Relaxed structures: P63/mmc RhTe(10-10) on Pm-3m RbAu(110)

1 cell of RhTe(10-10) on 1 of RbAu(110), with [1-210] along [001]; the film is strained by +1.0% and +0.5% in the plane and −0.8% along its normal. The learned potential PET-MAD placed the film on the substrate, for up to three pairs of terminations. DFT then relaxed up to 6 Å on each side of the interface, with the rest of the substrate held and the rest of the film rigid, and the same atoms of each slab alone.

The interface (8 Au, 8 Rb, 8 Rh and 8 Te atoms), relaxed in r2SCAN+rVV10:
32
Lattice="4.0465 0 0 0 5.7226 0 0 0 48" pbc="T T F"
Rb 4.043 2.87 6.621
Au 2.016 0.012 6.803
Au 2.021 2.867 9.474
Rb 4.043 0.004 9.554
Au 2.023 0 12.358
Rb 0 2.861 12.358
Rb 0 0 15.219
Au 2.023 2.861 15.219
Au 2.023 0 18.081
Rb 0 2.861 18.081
Rb 0 0 20.942
Au 2.023 2.861 20.942
Rb 0.006 2.911 23.66
Au 2.029 0.095 24.017
Au 2.037 1.769 26.189
Rb 0.018 4.816 26.898
Te 2.07 2.106 28.904
Rh 0.05 0.681 30.113
Rh 0.049 3.527 30.122
Te 2.072 4.964 31.091
Te 0.048 2.098 32.34
Rh 2.072 0.664 33.435
Rh 2.072 3.536 33.436
Te 0.049 4.96 34.565
Te 2.072 2.098 35.736
Rh 0.047 0.669 36.893
Rh 0.05 3.527 36.894
Te 2.071 4.959 37.952
Te 0.045 2.096 39.238
Rh 2.072 0.612 40.169
Rh 2.068 3.578 40.165
Te 0.045 4.957 41.384

The slab of Pm-3m RbAu(110) alone (8 Au and 8 Rb atoms), relaxed in r2SCAN+rVV10:
16
Lattice="4.0465 0 0 0 5.7226 0 0 0 33.6" pbc="T T F"
Rb 4.043 2.87 6.767
Au 2.016 0.012 6.949
Au 2.021 2.867 9.62
Rb 4.043 0.004 9.7
Au 2.023 0 12.504
Rb 0 2.861 12.504
Rb 0 0 15.365
Au 2.023 2.861 15.365
Au 2.023 0 18.227
Rb 0 2.861 18.227
Rb 0 0 21.088
Au 2.023 2.861 21.088
Rb 0.004 2.857 23.895
Au 2.026 5.718 23.972
Au 2.029 2.861 26.649
Rb 0.009 5.718 26.833

The strained slab of P63/mmc RhTe(10-10) alone (8 Rh and 8 Te atoms), relaxed in r2SCAN+rVV10:
16
Lattice="4.0465 0 0 0 5.7226 0 0 0 25.6" pbc="T T F"
Te 2.078 2.107 6.609
Rh 0.054 0.707 7.802
Rh 0.056 3.508 7.802
Te 2.078 4.969 8.729
Te 0.056 2.108 9.998
Rh 2.079 0.68 11.082
Rh 2.079 3.536 11.084
Te 0.057 4.97 12.215
Te 2.08 2.108 13.386
Rh 0.055 0.679 14.543
Rh 0.058 3.537 14.543
Te 2.079 4.969 15.601
Te 0.053 2.106 16.887
Rh 2.08 0.622 17.818
Rh 2.075 3.587 17.815
Te 0.052 4.967 19.033
